Relaxed point defects in MgBe2Se3 (Cc)

Each is one defect in a periodic cell, named by the atoms that it adds and removes. Nearby atoms may have rearranged, and its site needn't be the most stable one. Unless it was free, the lattice is the bulk crystal's, which may come from another functional.

One Se vacancy (Be20Mg10Se29), relaxed in HSE06:
59
Lattice="8.6583 0 -6.199 0 -11.572 0 -7.8595 5.786 -6.2407" pbc="T T T"
Se -0.316 -2.619 -11.628
Se -0.073 0.963 -11.616
Mg 3.025 -1.053 -9.884
Mg -0.222 -6.802 -9.362
Be -3.474 -4.815 -9.359
Be -0.198 -2.794 -9.356
Be 3.054 2.961 -9.377
Be 3.097 -4.816 -9.329
Mg -3.511 -0.984 -9.341
Be -0.169 0.98 -9.345
Se 1.964 1.119 -8.781
Se -1.358 -4.596 -8.74
Se 5.231 -4.624 -8.725
Se 1.933 -3.045 -8.58
Se 5.383 -0.933 -8.561
Se 5.195 -8.89 -8.521
Se 2.188 -6.72 -8.512
Se -1.097 -0.916 -8.52
Se -1.411 2.683 -8.528
Se -4.398 4.869 -8.514
Be 5.357 -8.735 -6.256
Be -4.512 -6.783 -6.258
Be -4.46 -3.113 -6.294
Be 2.047 -2.934 -6.278
Be 5.341 -0.953 -6.277
Be -1.249 -0.916 -6.262
Mg 2.076 1.006 -6.264
Be -1.307 2.793 -6.25
Be 2.069 -6.753 -6.248
Mg -1.229 -4.771 -6.223
Mg 5.356 -4.748 -6.206
Be -7.757 -0.885 -6.197
Mg -4.838 0.681 -6.129
Se -2.399 -6.951 -5.6
Se 4.201 -6.95 -5.615
Se 0.873 -1.159 -5.625
Se 7.475 -1.157 -5.646
Se -5.728 3.073 -5.457
Se 0.852 -8.476 -5.412
Se -5.47 -4.848 -5.403
Se 1.188 -4.839 -5.41
Se -2.466 -2.661 -5.432
Se 4.148 -2.663 -5.392
Se -2.253 0.92 -5.439
Se 4.489 0.959 -5.385
Be -2.297 0.934 -3.175
Be 1.004 -8.605 -3.129
Mg -2.216 -6.809 -3.073
Be 1.08 -4.805 -3.135
Be -2.322 -2.792 -3.128
Be 4.32 -2.821 -3.096
Mg 1.038 -1.011 -3.111
Se -0.159 1.17 -2.539
Se 3.163 -4.618 -2.428
Se 3.141 -8.867 -2.268
Se -0.177 -3.101 -2.322
Se 0.228 -6.705 -2.211
Mg -0.018 -10.536 -0.027
Be 0.003 -2.943 -0.042
